Relaxed structures: Fm-3m LiI(100) on Fm-3m CsF(100)

5 cells of LiI(100) on 5 of CsF(100), with [03-1] along [01-3]; the film is strained by −0.3% and −0.3% in the plane and +0.4% along its normal. The learned potential PET-MAD placed the film on the substrate, for up to three pairs of terminations. DFT then relaxed up to 6 Å on each side of the interface, with the rest of the substrate held and the rest of the film rigid, and the same atoms of each slab alone.

The interface (35 Cs, 35 F, 35 I and 35 Li atoms), relaxed in r2SCAN+rVV10:
140
Lattice="4.2077 8.4155 0 -8.4155 4.2077 0 0 0 53.76" pbc="T T F"
Cs -0.002 0.002 7.096
Cs -4.21 4.209 7.096
Cs -0.002 4.209 7.096
Cs -4.21 8.417 7.096
Cs -0.002 8.417 7.096
F -2.109 2.104 7.207
F -6.317 6.312 7.207
F -2.109 6.312 7.207
F 2.099 6.312 7.207
F -2.109 10.52 7.207
F -0.001 0.008 10.04
F -4.209 4.216 10.04
F -0.001 4.216 10.04
F -4.209 8.424 10.04
F -0.001 8.424 10.04
Cs -2.097 2.112 10.11
Cs -6.305 6.32 10.11
Cs -2.097 6.32 10.11
Cs 2.111 6.32 10.11
Cs -2.097 10.527 10.11
Cs 0 0 13.099
F -2.104 2.104 13.099
Cs -4.208 4.208 13.099
Cs 0 4.208 13.099
F -6.312 6.312 13.099
F -2.104 6.312 13.099
F 2.104 6.312 13.099
Cs -4.208 8.415 13.099
Cs 0 8.415 13.099
F -2.104 10.519 13.099
F 0 0 16.074
Cs -2.104 2.104 16.074
F -4.208 4.208 16.074
F 0 4.208 16.074
Cs -6.312 6.312 16.074
Cs -2.104 6.312 16.074
Cs 2.104 6.312 16.074
F -4.208 8.415 16.074
F 0 8.415 16.074
Cs -2.104 10.519 16.074
Cs 0 0 19.05
F -2.104 2.104 19.05
Cs -4.208 4.208 19.05
Cs 0 4.208 19.05
F -6.312 6.312 19.05
F -2.104 6.312 19.05
F 2.104 6.312 19.05
Cs -4.208 8.415 19.05
Cs 0 8.415 19.05
F -2.104 10.519 19.05
Cs -2.073 2.072 22.009
F 0.016 4.2 21.991
Cs -6.271 6.318 22.01
Cs -2.114 6.289 22.008
Cs 2.103 6.33 22.01
F -4.221 4.147 22.093
F -0.039 8.437 22.093
F -4.164 8.46 22.095
Cs -2.091 10.513 22.067
F -4.141 12.587 22.094
F -2.092 2.063 24.841
F -6.277 6.274 24.843
F -2.098 6.293 24.839
F 2.133 6.3 24.841
Cs 0.02 4.183 24.937
Cs -0.01 0.043 25.108
Cs -4.119 4.21 25.105
Cs 0.047 8.322 25.103
Cs -4.256 8.36 25.105
F -2.082 10.486 25.934
Li -2.085 10.484 27.668
I -3.295 1.664 28.607
I -5.895 5.042 28.608
I -2.467 7.48 28.603
I -5.065 10.858 28.604
I 0.027 4.157 28.76
Li -0.431 1.216 29.027
Li -2.919 4.614 29.027
Li 0.482 7.107 29.024
Li -5.443 7.909 29.025
Li -5.895 4.916 31.641
Li -2.477 7.606 31.636
Li 0.78 10.074 31.639
Li -4.946 10.864 31.637
Li 0.022 4.157 31.747
I -2.084 10.468 31.741
I -0.415 1.204 31.778
I -2.931 4.593 31.777
I 0.457 7.11 31.776
I -5.44 7.929 31.777
Li -0.39 1.21 34.746
I 0.031 4.155 34.746
Li -2.914 4.576 34.746
I -5.86 4.997 34.746
Li 0.452 7.101 34.746
I -2.494 7.521 34.746
Li -5.439 7.942 34.746
I 0.873 10.046 34.746
Li -2.073 10.467 34.746
I -5.018 10.888 34.746
I -0.39 1.21 37.744
Li 0.031 4.155 37.744
I -2.914 4.576 37.744
Li -5.86 4.997 37.744
I 0.452 7.101 37.744
Li -2.494 7.521 37.744
I -5.439 7.942 37.744
Li 0.873 10.046 37.744
I -2.073 10.467 37.744
Li -5.018 10.888 37.744
Li -0.39 1.21 40.742
I 0.031 4.155 40.742
Li -2.914 4.576 40.742
I -5.86 4.997 40.742
Li 0.452 7.101 40.742
I -2.494 7.521 40.742
Li -5.439 7.942 40.742
I 0.873 10.046 40.742
Li -2.073 10.467 40.742
I -5.018 10.888 40.742
I -0.384 1.21 43.665
I -2.909 4.576 43.665
I 0.458 7.101 43.665
I -5.433 7.942 43.665
I -2.067 10.467 43.665
Li 0.047 4.165 43.797
Li -5.844 5.007 43.797
Li -2.478 7.531 43.797
Li 0.889 10.056 43.797
Li -5.002 10.898 43.797
Li -0.388 1.215 46.462
Li -2.913 4.581 46.462
Li 0.453 7.106 46.462
Li -5.438 7.947 46.462
Li -2.071 10.472 46.462
I 0.033 4.155 46.73
I -5.857 4.997 46.73
I -2.491 7.521 46.73
I 0.875 10.046 46.73
I -5.016 10.887 46.73

The strained slab of Fm-3m LiI(100) alone (35 I and 35 Li atoms), relaxed in r2SCAN+rVV10:
70
Lattice="4.2077 8.4155 0 -8.4155 4.2077 0 0 0 32" pbc="T T F"
I 0.029 4.151 7.011
I -5.859 4.988 7.002
I -2.495 7.519 7.011
I 0.871 10.035 7.005
I -5.021 10.881 7.007
Li -0.411 1.226 7.286
Li -2.924 4.594 7.282
Li 0.454 7.119 7.282
Li -5.446 7.936 7.291
Li -2.08 10.469 7.286
Li 0.045 4.159 9.937
Li -5.858 4.987 9.925
Li -2.495 7.521 9.938
Li 0.874 10.057 9.929
Li -5.029 10.899 9.924
I -0.388 1.207 10.082
I -2.911 4.567 10.082
I 0.451 7.1 10.084
I -5.44 7.939 10.082
I -2.074 10.462 10.082
Li -0.392 1.206 13.014
I 0.029 4.151 13.014
Li -2.917 4.572 13.014
I -5.862 4.993 13.014
Li 0.45 7.097 13.014
I -2.496 7.517 13.014
Li -5.441 7.938 13.014
I 0.87 10.042 13.014
Li -2.075 10.463 13.014
I -5.021 10.883 13.014
I -0.392 1.206 16.011
Li 0.029 4.151 16.011
I -2.917 4.572 16.011
Li -5.862 4.993 16.011
I 0.45 7.097 16.011
Li -2.496 7.517 16.011
I -5.441 7.938 16.011
Li 0.87 10.042 16.011
I -2.075 10.463 16.011
Li -5.021 10.883 16.011
Li -0.392 1.206 19.009
I 0.029 4.151 19.009
Li -2.917 4.572 19.009
I -5.862 4.993 19.009
Li 0.45 7.097 19.009
I -2.496 7.517 19.009
Li -5.441 7.938 19.009
I 0.87 10.042 19.009
Li -2.075 10.463 19.009
I -5.021 10.883 19.009
I -0.386 1.206 21.933
I -2.911 4.572 21.933
I 0.455 7.096 21.933
I -5.436 7.938 21.933
I -2.07 10.463 21.933
Li 0.044 4.161 22.064
Li -5.846 5.002 22.064
Li -2.48 7.527 22.064
Li 0.886 10.052 22.064
Li -5.005 10.893 22.064
Li -0.391 1.211 24.73
Li -2.915 4.577 24.73
Li 0.451 7.102 24.73
Li -5.44 7.943 24.73
Li -2.074 10.468 24.73
I 0.031 4.151 24.998
I -5.86 4.992 24.998
I -2.494 7.517 24.998
I 0.873 10.042 24.998
I -5.018 10.883 24.998
